Relaxed point defects in Sn2O3 (Pca21)

Each is one defect in a periodic cell, named by the atoms that it adds and removes. Nearby atoms may have rearranged, and its site needn't be the most stable one. Unless it was free, the lattice is the bulk crystal's, which may come from another functional.

Sn in place of one O atom (O47Sn33, charge +6), loosely relaxed in r2SCAN+rVV10:
80
Lattice="5.7299 -9.7416 0 5.7299 9.7416 0 5.7299 0 10.5801" pbc="T T T"
O 9.088 -2.422 0.213
O 6.606 2.338 0.31
O 3.622 -2.274 0.402
O 6.331 -2.79 0.506
O 3.838 2.936 0.466
O 6.219 7.27 0.528
O 9.473 2.466 0.589
O 6.696 -7.976 0.761
Sn 1.985 -1.345 1.156
Sn 10.391 -1.314 1.188
Sn 5.393 -1.174 1.179
Sn 8.025 1.225 1.29
Sn 5.463 -6.411 1.477
Sn 8.004 -3.726 1.455
Sn 5.639 3.715 1.499
Sn 2.841 1.834 1.71
Sn 3.589 -3.925 1.929
O 3.25 -0.079 2.163
O 6.391 0.183 2.21
O 9.27 -0.036 2.269
O 4.694 -2.248 2.873
O 7.461 2.438 2.925
O 10.464 -2.237 2.967
O 4.575 2.411 3.015
O 7.736 7.379 2.96
O 7.626 -2.457 3.125
O 7.49 -7.162 3.215
O 10.451 2.547 3.249
Sn 8.969 -1.172 4.031
Sn 6.112 1.243 3.986
Sn 5.995 6.208 3.978
Sn 3.258 -1.115 4.117
Sn 6.045 -3.464 4.157
Sn 8.733 3.547 4.197
Sn 8.964 -5.968 4.292
Sn 11.765 1.467 4.3
O 10.69 -0.122 4.797
O 7.764 0.214 4.844
O 13.485 0.315 4.827
O 4.9 -0.105 4.851
O 9.604 -2.362 5.588
O 12.479 -2.42 5.599
O 6.714 2.435 5.606
O 9.623 7.344 5.552
O 6.695 -2.428 5.81
O 9.529 2.517 5.838
O 12.442 2.551 5.829
O 9.56 -7.181 5.869
Sn 11.12 -1.203 6.525
Sn 5.313 -1.179 6.632
Sn 8.139 1.212 6.638
Sn 8.262 6.117 6.588
Sn 8.305 -3.602 6.675
Sn 13.917 1.281 6.664
Sn 11.18 -6.149 6.836
Sn 11.062 3.763 6.779
O 15.107 -0.158 7.402
O 9.463 -0.132 7.366
O 6.54 0.15 7.51
O 12.285 0.17 7.458
O 10.615 -2.376 8.186
O 13.377 -2.531 8.269
O 10.521 7.424 8.266
O 7.771 -2.59 8.438
O 7.784 2.192 8.449
O 13.545 2.266 8.402
O 10.644 2.614 8.447
O 10.732 -7.227 8.597
Sn 9.165 -1.223 9.024
Sn 14.636 -1.193 9.099
Sn 11.871 -3.72 9.179
Sn 11.915 1.226 9.208
Sn 8.984 3.71 9.201
Sn 11.81 6.161 9.266
Sn 9.048 -6.18 9.428
Sn 6.244 1.082 9.351
O 7.753 -0.2 10.085
O 10.583 -0.097 10.105
O 16.231 -0.148 10.114
O 13.369 0.007 10.191

Sn in place of one O atom (O47Sn33, charge -2), loosely relaxed in r2SCAN+rVV10:
80
Lattice="5.7299 -9.7416 0 5.7299 9.7416 0 5.7299 0 10.5801" pbc="T T T"
Sn 6.83 -3.386 0.026
O 6.637 2.281 0.345
O 6.642 -7.376 0.357
O 3.612 -2.195 0.39
O 9.57 -2.242 0.441
O 9.462 2.568 0.517
O 6.561 7.189 0.541
O 3.746 2.632 0.561
Sn 5.332 -1.233 1.26
Sn 11.048 -1.127 1.32
Sn 2.466 1.211 1.291
Sn 8.14 1.211 1.328
Sn 5.358 -6.134 1.412
Sn 5.485 3.636 1.442
Sn 8.225 6.167 1.409
Sn 8.985 -3.797 1.839
O 3.728 -0.089 2.227
O 9.436 -0.062 2.244
O 12.31 0.14 2.205
O 6.557 0.157 2.246
O 7.706 -7.421 2.979
O 4.838 -2.336 3.038
O 10.562 -2.308 3.002
O 7.709 2.364 2.998
O 7.823 -2.58 3.187
O 10.609 2.535 3.166
O 4.891 2.605 3.179
O 7.733 7.256 3.163
Sn 11.94 1.199 3.946
Sn 3.364 -1.197 3.974
Sn 9.045 -1.155 3.973
Sn 6.189 1.219 3.951
Sn 8.925 -6.138 4.087
Sn 6.126 -3.597 4.055
Sn 8.981 3.623 4.067
Sn 6.169 6.171 4.109
O 10.655 -0.113 4.836
O 13.483 0.067 4.836
O 4.956 -0.113 4.851
O 7.797 0.154 4.855
O 9.454 -2.312 5.644
O 6.638 2.333 5.627
O 9.381 -7.419 5.713
O 12.298 2.266 5.656
O 9.421 7.484 5.727
O 6.58 -2.506 5.799
O 9.446 2.563 5.814
O 12.298 -2.519 5.873
Sn 10.925 -6.148 6.45
Sn 5.247 -1.182 6.607
Sn 10.937 -1.175 6.594
Sn 13.799 1.11 6.602
Sn 8.107 1.239 6.609
Sn 8.202 -3.631 6.722
Sn 11.116 3.629 6.723
Sn 8.144 6.137 7.001
O 9.358 -0.075 7.48
O 15.137 -0.086 7.536
O 12.236 0.067 7.517
O 6.509 0.16 7.498
O 10.537 -2.213 8.285
O 7.737 2.345 8.304
O 13.413 2.253 8.263
O 10.634 7.512 8.342
O 10.57 -7.124 8.387
O 7.724 -2.542 8.465
O 10.612 2.555 8.459
Sn 11.035 -4.239 8.564
O 13.531 -2.475 8.773
Sn 9.022 -1.154 9.245
Sn 11.913 1.18 9.248
Sn 6.172 1.309 9.213
Sn 14.89 -1.112 9.305
Sn 8.761 -6.072 9.38
Sn 8.978 3.661 9.355
Sn 11.794 6.116 9.361
O 10.566 -0.012 10.141
O 7.749 0.167 10.131
O 16.407 0.001 10.186
O 13.523 0.1 10.193

Sn in place of one O atom (O47Sn33, charge +3, atomic moments summing to 0.8 μB), loosely relaxed in r2SCAN+rVV10:
80
Lattice="5.7299 -9.7416 0 5.7299 9.7416 0 5.7299 0 10.5801" pbc="T T T"
Sn 5.8 -3.605 0.163
O 3.787 -2.48 0.317
O 9.519 -2.287 0.345
O 6.629 -7.405 0.384
O 6.628 2.321 0.366
O 9.442 2.534 0.519
O 3.743 2.509 0.558
O 6.609 7.261 0.554
Sn 10.996 -1.145 1.313
Sn 2.412 1.181 1.324
Sn 8.108 1.221 1.345
Sn 5.311 -6.272 1.43
Sn 5.299 -1.128 1.4
Sn 5.372 3.581 1.438
Sn 8.134 6.163 1.545
Sn 8.83 -3.638 1.766
O 3.647 -0.155 2.21
O 9.405 -0.071 2.213
O 12.253 0.136 2.214
O 6.544 0.178 2.281
O 10.404 -2.437 2.906
O 7.69 -7.423 2.993
O 4.751 -2.341 3.026
O 7.694 2.382 3.017
O 7.694 -2.459 3.107
O 4.86 2.578 3.195
O 10.604 2.588 3.197
O 7.632 7.273 3.266
Sn 8.97 -1.106 3.944
Sn 3.315 -1.185 4
Sn 11.94 1.207 3.953
Sn 6.194 1.275 4
Sn 8.914 -6.164 4.086
Sn 6.104 -3.551 4.057
Sn 8.931 3.641 4.13
Sn 6.071 6.167 4.203
O 4.919 -0.059 4.832
O 10.635 -0.092 4.771
O 13.473 0.068 4.887
O 7.771 0.209 4.899
O 9.432 -2.229 5.585
O 12.37 2.286 5.645
O 6.642 2.421 5.673
O 9.574 7.466 5.662
O 9.42 -7.303 5.788
O 6.601 -2.467 5.785
O 9.489 2.569 5.848
O 12.142 -2.601 6.034
Sn 5.318 -1.087 6.568
Sn 10.888 -1.051 6.551
Sn 13.823 1.132 6.627
Sn 8.135 1.28 6.647
Sn 10.962 -6.233 6.674
Sn 8.225 -3.517 6.688
Sn 11.182 3.563 6.749
Sn 9.122 6.061 7.075
O 15.167 -0.082 7.525
O 9.372 -0.047 7.54
O 12.232 0.103 7.531
O 6.537 0.195 7.505
Sn 11.965 -3.698 7.905
O 10.475 -2.318 8.158
O 10.55 7.357 8.198
O 13.421 2.283 8.305
O 7.701 2.368 8.34
O 7.703 -2.453 8.446
O 13.631 -2.52 8.404
O 10.609 -7.16 8.488
O 10.611 2.539 8.488
Sn 8.907 -6.146 9.339
Sn 9.061 -1.191 9.263
Sn 14.804 -1.128 9.265
Sn 6.212 1.227 9.26
Sn 11.908 1.177 9.279
Sn 8.992 3.588 9.406
Sn 11.902 6.175 9.383
O 16.408 -0.102 10.124
O 10.637 -0.15 10.168
O 7.793 0.122 10.164
O 13.48 0.079 10.21

Sn in place of one O atom (O47Sn33, charge +1, atomic moments summing to 0.7 μB), loosely relaxed in r2SCAN+rVV10:
80
Lattice="5.7299 -9.7416 0 5.7299 9.7416 0 5.7299 0 10.5801" pbc="T T T"
O 6.627 2.265 0.317
O 6.598 -7.381 0.376
O 9.482 -2.281 0.406
O 3.6 -2.247 0.379
O 9.409 2.48 0.484
O 6.519 7.215 0.521
O 3.753 2.597 0.56
Sn 6.5 -3.737 0.791
Sn 5.247 -1.233 1.309
Sn 11.003 -1.101 1.274
Sn 8.067 1.147 1.31
Sn 2.435 1.232 1.308
Sn 5.234 -6.251 1.385
Sn 8.15 6.162 1.424
Sn 5.506 3.612 1.465
Sn 9.114 -3.757 1.9
O 3.693 -0.082 2.208
O 9.419 -0.045 2.219
O 12.272 0.162 2.194
O 6.511 0.114 2.251
O 7.695 -7.401 2.989
O 10.542 -2.292 2.951
O 7.672 2.344 2.969
O 4.809 -2.294 3.09
O 7.855 -2.557 3.211
O 4.871 2.599 3.201
O 10.606 2.599 3.17
O 7.713 7.258 3.182
Sn 11.94 1.222 3.943
Sn 3.339 -1.146 3.954
Sn 9.04 -1.097 3.962
Sn 6.18 1.229 3.971
Sn 8.919 -6.154 4.1
Sn 6.139 -3.54 4.088
Sn 8.895 3.624 4.076
Sn 6.126 6.196 4.099
O 10.659 -0.071 4.822
O 13.5 0.115 4.846
O 4.918 -0.053 4.882
O 7.784 0.186 4.873
O 9.5 -2.267 5.593
O 12.353 2.306 5.645
O 6.647 2.387 5.644
O 9.508 7.508 5.65
O 9.432 -7.272 5.816
O 6.605 -2.466 5.82
O 9.454 2.553 5.798
O 12.311 -2.525 5.853
Sn 11.025 -6.162 6.648
Sn 5.271 -1.139 6.617
Sn 10.96 -1.15 6.566
Sn 13.835 1.149 6.605
Sn 8.126 1.247 6.632
Sn 8.257 -3.52 6.711
Sn 11.104 3.594 6.692
Sn 8.364 6.18 6.674
O 9.375 -0.097 7.498
O 15.118 -0.107 7.531
O 12.243 0.089 7.496
O 6.52 0.181 7.504
O 10.442 -2.362 8.176
O 13.42 2.262 8.295
O 7.71 2.368 8.318
O 10.524 7.412 8.265
O 7.675 -2.464 8.442
O 13.461 -2.529 8.414
O 10.606 2.514 8.432
O 10.61 -7.141 8.458
Sn 11.774 -3.829 8.633
Sn 6.193 1.247 9.247
Sn 11.901 1.154 9.236
Sn 8.889 -6.162 9.321
Sn 9.019 -1.17 9.255
Sn 14.783 -1.214 9.258
Sn 11.815 6.165 9.328
Sn 9.033 3.614 9.365
O 10.624 -0.135 10.119
O 16.37 -0.078 10.107
O 7.772 0.179 10.147
O 13.463 0.018 10.174

Sn in place of one O atom (O47Sn33, charge +5, atomic moments summing to 0.8 μB), loosely relaxed in r2SCAN+rVV10:
80
Lattice="5.7299 -9.7416 0 5.7299 9.7416 0 5.7299 0 10.5801" pbc="T T T"
O 9.156 -2.317 0.299
O 6.635 2.335 0.307
O 6.33 -2.699 0.512
O 3.501 -2.183 0.465
O 3.886 2.94 0.456
O 6.284 7.067 0.452
O 9.482 2.461 0.581
O 6.75 -7.808 0.668
Sn 1.795 -1.197 1.222
Sn 5.29 -1.148 1.223
Sn 10.565 -1.267 1.253
Sn 8.048 1.192 1.286
Sn 5.449 -6.339 1.463
Sn 8.038 -3.639 1.455
Sn 5.682 3.714 1.509
Sn 2.861 1.818 1.658
Sn 3.397 -3.857 1.89
O 3.364 -0.076 2.16
O 6.398 0.169 2.208
O 9.275 -0.064 2.28
O 4.676 -2.304 2.891
O 7.485 2.423 2.916
O 10.369 -2.37 2.974
O 4.608 2.425 3.007
O 7.766 7.305 3.004
O 7.529 -7.22 3.196
O 7.58 -2.463 3.156
O 10.484 2.526 3.226
Sn 8.96 -1.199 4.016
Sn 6.126 1.234 3.976
Sn 5.986 6.181 4.001
Sn 3.281 -1.142 4.1
Sn 6.024 -3.508 4.155
Sn 11.79 1.406 4.244
Sn 8.776 3.541 4.166
Sn 8.968 -5.995 4.268
O 10.697 -0.164 4.78
O 4.91 -0.118 4.845
O 7.769 0.2 4.842
O 13.489 0.263 4.824
O 9.563 -2.35 5.62
O 6.704 2.424 5.596
O 9.602 7.349 5.579
O 12.426 -2.466 5.662
O 6.664 -2.452 5.815
O 9.532 2.498 5.823
O 12.434 2.507 5.787
O 9.548 -7.206 5.853
Sn 11.08 -1.206 6.548
Sn 5.308 -1.18 6.637
Sn 8.134 1.211 6.628
Sn 8.257 6.13 6.631
Sn 8.282 -3.614 6.662
Sn 13.91 1.253 6.652
Sn 11.166 -6.15 6.816
Sn 11.074 3.719 6.757
O 15.105 -0.171 7.415
O 9.443 -0.129 7.39
O 12.267 0.169 7.448
O 6.531 0.166 7.499
O 10.608 -2.35 8.236
O 13.411 -2.519 8.325
O 10.534 7.408 8.27
O 7.778 -2.59 8.418
O 7.765 2.253 8.398
O 13.525 2.275 8.368
O 10.642 2.596 8.436
O 10.709 -7.21 8.577
Sn 9.135 -1.213 9.07
Sn 11.874 -3.678 9.229
Sn 14.692 -1.186 9.156
Sn 11.921 1.216 9.21
Sn 9.004 3.72 9.2
Sn 11.844 6.146 9.229
Sn 6.248 1.122 9.337
Sn 9.021 -6.189 9.428
O 7.771 -0.115 10.067
O 10.584 -0.082 10.11
O 16.268 -0.129 10.096
O 13.399 0.042 10.162

Sn in place of one O atom (O47Sn33, charge -1, atomic moments summing to 0.6 μB), loosely relaxed in r2SCAN+rVV10:
80
Lattice="5.7299 -9.7416 0 5.7299 9.7416 0 5.7299 0 10.5801" pbc="T T T"
O 6.683 2.306 0.311
O 6.659 -7.372 0.375
O 9.582 -2.254 0.423
O 3.623 -2.226 0.359
O 9.476 2.515 0.542
O 6.576 7.21 0.543
O 3.762 2.624 0.565
Sn 5.345 -1.273 1.233
Sn 11.049 -1.125 1.325
Sn 2.478 1.215 1.309
Sn 8.134 1.178 1.333
Sn 5.361 -6.14 1.415
Sn 8.225 6.17 1.423
Sn 5.502 3.626 1.452
Sn 8.994 -3.793 1.827
O 3.726 -0.114 2.21
O 9.436 -0.078 2.246
O 6.548 0.137 2.227
O 12.313 0.142 2.212
O 7.72 -7.419 2.996
O 4.832 -2.342 3.025
O 10.554 -2.323 2.996
O 7.702 2.346 2.991
O 7.82 -2.589 3.17
O 10.622 2.545 3.17
O 4.89 2.582 3.18
O 7.726 7.247 3.184
Sn 6.191 1.196 3.94
Sn 11.945 1.201 3.948
Sn 6.123 -3.601 4.035
Sn 3.364 -1.19 3.958
Sn 9.042 -1.164 3.971
Sn 8.945 -6.138 4.084
Sn 8.971 3.614 4.054
Sn 6.151 6.165 4.115
O 10.658 -0.113 4.827
O 13.505 0.086 4.838
O 4.939 -0.107 4.855
O 7.791 0.138 4.856
O 6.635 2.311 5.618
O 9.457 -2.303 5.652
O 12.318 2.277 5.654
O 9.421 7.489 5.725
O 9.403 -7.34 5.772
O 6.568 -2.495 5.781
O 9.442 2.555 5.805
O 12.277 -2.516 5.884
Sn 10.989 -6.193 6.555
Sn 5.255 -1.169 6.608
Sn 10.934 -1.15 6.592
Sn 13.815 1.126 6.599
Sn 8.102 1.239 6.607
Sn 8.175 -3.605 6.696
Sn 11.101 3.604 6.704
Sn 8.163 6.212 6.919
O 9.359 -0.053 7.484
O 15.144 -0.08 7.532
O 12.246 0.078 7.505
O 6.508 0.167 7.511
O 10.557 -2.141 8.316
O 13.403 2.252 8.266
O 7.713 2.372 8.294
O 10.614 7.487 8.318
O 10.567 -7.119 8.447
O 10.612 2.537 8.448
O 7.724 -2.51 8.45
Sn 10.788 -4.173 8.628
O 13.536 -2.474 8.727
Sn 11.907 1.162 9.245
Sn 6.181 1.308 9.238
Sn 9.012 -1.119 9.251
Sn 14.894 -1.113 9.299
Sn 9.002 3.638 9.36
Sn 11.819 6.149 9.366
Sn 14.428 3.593 9.466
O 7.752 0.186 10.142
O 10.562 0 10.164
O 16.415 -0.015 10.181
O 13.52 0.085 10.185
Sn 12.607 -3.422 10.506

O in place of one Sn atom (O49Sn31, charge -2), loosely relaxed in r2SCAN+rVV10:
80
Lattice="5.7299 -9.7416 0 5.7299 9.7416 0 5.7299 0 10.5801" pbc="T T T"
O 6.551 -7.5 0.382
O 6.59 -2.377 0.415
O 3.715 -2.3 0.382
O 6.606 2.276 0.363
O 9.425 2.478 0.525
O 6.607 7.224 0.52
O 3.637 2.609 0.56
O 9.632 -2.755 1.127
Sn 5.284 -1.212 1.296
Sn 8.113 1.137 1.327
Sn 2.375 1.189 1.324
Sn 5.324 -6.176 1.413
Sn 10.994 -1.265 1.437
Sn 5.363 3.596 1.401
Sn 8.206 6.126 1.37
O 3.663 -0.104 2.192
O 6.509 0.134 2.215
O 12.266 0.1 2.232
O 9.409 -0.099 2.256
O 7.686 -7.453 3.027
O 4.844 -2.297 2.99
O 7.704 2.309 3.007
O 7.766 7.16 3.148
O 7.759 -2.483 3.248
O 4.878 2.519 3.156
O 10.6 2.508 3.181
O 10.762 -2.092 3.3
Sn 6.246 -3.577 3.898
Sn 3.326 -1.194 3.91
Sn 8.961 -6.154 4.044
Sn 9.032 -1.214 4.002
Sn 6.204 1.195 3.962
Sn 11.896 1.151 3.982
Sn 8.972 3.581 4.065
Sn 6.11 6.138 4.074
O 4.898 -0.085 4.828
O 7.763 0.128 4.89
O 13.5 0.089 4.851
O 10.575 -0.022 4.973
O 9.414 7.489 5.612
O 9.425 -2.282 5.747
O 6.596 2.305 5.666
O 12.338 2.295 5.655
O 9.42 -7.218 5.814
O 6.519 -2.578 5.793
O 12.27 -2.565 5.823
O 9.401 2.555 5.852
Sn 5.241 -1.192 6.533
Sn 10.959 -1.214 6.637
Sn 8.103 1.177 6.631
Sn 13.832 1.172 6.601
Sn 11.072 -6.187 6.746
Sn 8.135 -3.563 6.748
Sn 11.085 3.582 6.717
Sn 8.233 6.172 6.678
O 15.125 -0.09 7.499
O 6.494 0.087 7.503
O 12.242 0.105 7.507
O 9.376 -0.097 7.551
O 10.503 7.386 8.113
O 13.384 -2.454 8.326
O 10.55 -2.315 8.335
O 7.638 2.273 8.321
O 13.396 2.304 8.29
O 10.572 -7.294 8.477
O 7.671 -2.501 8.484
O 10.587 2.512 8.468
Sn 14.757 -1.245 9.191
Sn 9.039 -1.213 9.268
Sn 6.147 1.099 9.281
Sn 11.91 1.164 9.255
Sn 8.915 3.594 9.321
Sn 8.949 -6.192 9.354
Sn 11.912 -3.54 9.438
Sn 11.639 6.182 9.393
O 13.554 0.108 10.125
O 16.359 -0.287 10.184
O 10.591 -0.061 10.168
O 7.766 0.102 10.164
O 9.582 6.809 10.286

O in place of one Sn atom (O49Sn31, charge -4), loosely relaxed in r2SCAN+rVV10:
80
Lattice="5.7299 -9.7416 0 5.7299 9.7416 0 5.7299 0 10.5801" pbc="T T T"
O 9.826 -2.468 0.116
O 6.769 2.384 0.221
O 6.668 -7.367 0.34
O 6.584 -2.38 0.428
O 3.739 -2.285 0.361
O 3.837 2.41 0.439
O 9.513 2.493 0.553
O 6.686 7.269 0.592
Sn 5.29 -1.187 1.293
Sn 10.956 -1.213 1.294
Sn 2.42 1.235 1.307
Sn 8.099 1.204 1.292
Sn 5.392 -6.118 1.415
Sn 8.263 6.131 1.416
Sn 5.219 3.83 1.502
O 9.161 -5.135 2.068
O 3.651 -0.112 2.193
O 9.368 -0.12 2.161
O 12.239 0.132 2.163
O 6.454 0.238 2.168
O 7.682 -7.434 3.003
O 4.812 -2.327 2.958
O 7.754 2.299 3.023
O 10.642 -2.181 3.077
O 7.645 -2.313 3.17
O 10.628 2.534 3.168
O 4.87 2.624 3.213
O 7.758 7.156 3.197
Sn 8.841 -5.897 3.913
Sn 6.281 -3.559 3.875
Sn 3.344 -1.204 3.917
Sn 9.024 -1.181 3.944
Sn 11.933 1.161 3.934
Sn 6.168 1.27 3.954
Sn 8.992 3.603 4.033
Sn 6.04 6.147 4.02
O 4.944 -0.127 4.806
O 13.498 0.06 4.827
O 10.605 -0.073 4.87
O 7.772 0.179 4.854
O 9.422 7.486 5.64
O 9.411 -2.281 5.681
O 12.292 2.223 5.657
O 6.596 2.368 5.663
O 9.457 -7.338 5.804
O 6.525 -2.581 5.804
O 12.24 -2.535 5.8
O 9.419 2.575 5.818
Sn 5.252 -1.185 6.562
Sn 10.925 -1.19 6.609
Sn 8.092 1.229 6.597
Sn 13.846 1.152 6.577
Sn 10.914 -6.159 6.66
Sn 11.12 3.571 6.689
Sn 8.18 6.187 6.671
Sn 8.143 -3.563 6.788
O 9.349 -0.09 7.502
O 15.115 -0.125 7.505
O 12.236 0.084 7.496
O 6.489 0.156 7.477
O 13.404 2.302 8.228
O 10.529 7.414 8.173
O 10.53 -2.311 8.298
O 7.711 2.317 8.303
O 13.458 -2.504 8.409
O 10.605 2.514 8.412
O 10.575 -7.164 8.499
O 7.647 -2.472 8.514
Sn 6.187 1.238 9.245
Sn 11.928 1.186 9.247
Sn 9.029 -1.188 9.261
Sn 14.813 -1.235 9.26
Sn 8.827 -6.192 9.439
Sn 11.887 -3.532 9.446
Sn 8.993 3.579 9.39
Sn 11.562 6.221 9.546
O 10.634 -0.094 10.12
O 16.405 -0.074 10.125
O 13.562 0.104 10.116
O 7.78 0.153 10.142

O in place of one Sn atom (O49Sn31, charge -1, atomic moments summing to 0.8 μB), loosely relaxed in r2SCAN+rVV10:
80
Lattice="5.7299 -9.7416 0 5.7299 9.7416 0 5.7299 0 10.5801" pbc="T T T"
O 6.554 -7.503 0.378
O 6.594 -2.37 0.416
O 3.715 -2.296 0.382
O 6.611 2.283 0.361
O 9.429 2.474 0.529
O 6.59 7.218 0.534
O 3.629 2.606 0.558
O 9.635 -2.802 1.11
Sn 5.281 -1.206 1.3
Sn 8.11 1.14 1.33
Sn 2.374 1.185 1.327
Sn 5.327 -6.187 1.41
Sn 11.002 -1.248 1.445
Sn 5.346 3.583 1.381
Sn 8.225 6.131 1.386
O 3.664 -0.102 2.197
O 9.401 -0.125 2.24
O 6.508 0.138 2.216
O 12.266 0.106 2.24
O 7.681 -7.447 3.025
O 4.841 -2.306 2.99
O 7.707 2.31 3.007
O 4.882 2.541 3.147
O 7.769 -2.483 3.228
O 10.598 2.513 3.179
O 7.765 7.169 3.152
O 10.75 -2.112 3.28
Sn 6.253 -3.562 3.897
Sn 3.326 -1.187 3.914
Sn 8.952 -6.148 4.043
Sn 9.028 -1.211 4.006
Sn 6.201 1.206 3.959
Sn 11.896 1.162 3.988
Sn 8.968 3.584 4.069
Sn 6.12 6.135 4.07
O 4.9 -0.081 4.822
O 7.763 0.132 4.886
O 13.497 0.095 4.854
O 10.577 -0.028 4.964
O 9.416 7.496 5.62
O 9.427 -2.283 5.742
O 6.598 2.309 5.668
O 12.332 2.308 5.663
O 9.42 -7.214 5.811
O 6.526 -2.581 5.79
O 12.267 -2.577 5.827
O 9.404 2.564 5.862
Sn 5.247 -1.187 6.525
Sn 10.96 -1.214 6.634
Sn 8.105 1.175 6.629
Sn 13.83 1.178 6.6
Sn 11.065 -6.193 6.748
Sn 8.154 -3.578 6.734
Sn 11.079 3.575 6.735
Sn 8.236 6.166 6.672
O 15.134 -0.079 7.493
O 6.501 0.077 7.505
O 12.245 0.101 7.508
O 9.378 -0.101 7.55
O 10.515 7.405 8.129
O 13.406 -2.462 8.339
O 10.546 -2.324 8.334
O 7.633 2.264 8.32
O 13.389 2.306 8.288
O 10.569 -7.292 8.484
O 7.678 -2.528 8.494
O 10.583 2.529 8.486
Sn 14.758 -1.22 9.176
Sn 9.043 -1.208 9.269
Sn 6.146 1.094 9.278
Sn 11.905 1.165 9.253
Sn 8.884 3.592 9.325
Sn 8.939 -6.198 9.361
Sn 11.917 -3.527 9.437
Sn 11.675 6.224 9.379
O 13.554 0.112 10.125
O 16.356 -0.307 10.186
O 10.592 -0.06 10.169
O 7.758 0.091 10.168
O 15.278 -2.975 10.295

O in place of one Sn atom (O49Sn31, charge -3, atomic moments summing to 0.7 μB), loosely relaxed in r2SCAN+rVV10:
80
Lattice="5.7299 -9.7416 0 5.7299 9.7416 0 5.7299 0 10.5801" pbc="T T T"
O 9.807 -2.474 0.11
O 6.644 -7.392 0.333
O 6.718 2.371 0.252
O 6.583 -2.387 0.415
O 3.738 -2.292 0.359
O 3.743 2.531 0.529
O 9.49 2.505 0.52
O 6.674 7.272 0.574
Sn 5.294 -1.193 1.286
Sn 10.941 -1.217 1.281
Sn 2.394 1.191 1.285
Sn 8.095 1.206 1.281
Sn 5.369 -6.128 1.39
Sn 8.249 6.142 1.403
Sn 5.215 3.802 1.532
O 3.655 -0.114 2.184
O 9.373 -0.111 2.153
O 12.232 0.126 2.156
O 6.459 0.228 2.159
O 9.352 -4.969 2.487
O 7.682 -7.458 2.988
O 4.828 -2.329 2.96
O 7.749 2.304 3.017
O 7.643 -2.286 3.136
O 10.669 -2.165 3.076
O 10.628 2.525 3.149
O 4.873 2.575 3.238
O 7.769 7.181 3.172
Sn 6.31 -3.553 3.848
Sn 3.353 -1.2 3.912
Sn 9.039 -1.192 3.929
Sn 11.909 1.142 3.927
Sn 6.205 1.228 3.949
Sn 8.857 -6.133 4.024
Sn 9 3.603 4.031
Sn 6.068 6.16 4.016
O 4.934 -0.107 4.813
O 13.511 0.086 4.815
O 10.599 -0.075 4.879
O 7.788 0.162 4.854
O 12.308 2.245 5.628
O 9.42 7.497 5.635
O 9.422 -2.299 5.664
O 6.595 2.334 5.664
O 9.416 -7.247 5.806
O 6.522 -2.57 5.78
O 12.256 -2.518 5.796
O 9.425 2.565 5.814
Sn 5.25 -1.184 6.555
Sn 10.927 -1.201 6.608
Sn 13.822 1.146 6.581
Sn 8.108 1.212 6.598
Sn 11.01 -6.139 6.678
Sn 11.114 3.57 6.696
Sn 8.191 6.193 6.667
Sn 8.123 -3.553 6.759
O 9.351 -0.107 7.502
O 15.118 -0.1 7.496
O 6.498 0.141 7.474
O 12.219 0.098 7.492
O 13.387 2.311 8.224
O 10.519 7.42 8.164
O 10.534 -2.318 8.297
O 7.696 2.326 8.289
O 13.452 -2.49 8.396
O 10.582 2.51 8.427
O 10.577 -7.174 8.458
O 7.65 -2.497 8.497
Sn 6.179 1.224 9.229
Sn 9.03 -1.207 9.251
Sn 14.805 -1.228 9.254
Sn 11.917 1.188 9.255
Sn 8.85 -6.178 9.391
Sn 11.896 -3.537 9.431
Sn 8.976 3.598 9.366
Sn 11.539 6.219 9.541
O 10.605 -0.073 10.133
O 16.393 -0.074 10.115
O 7.782 0.146 10.116
O 13.551 0.112 10.105
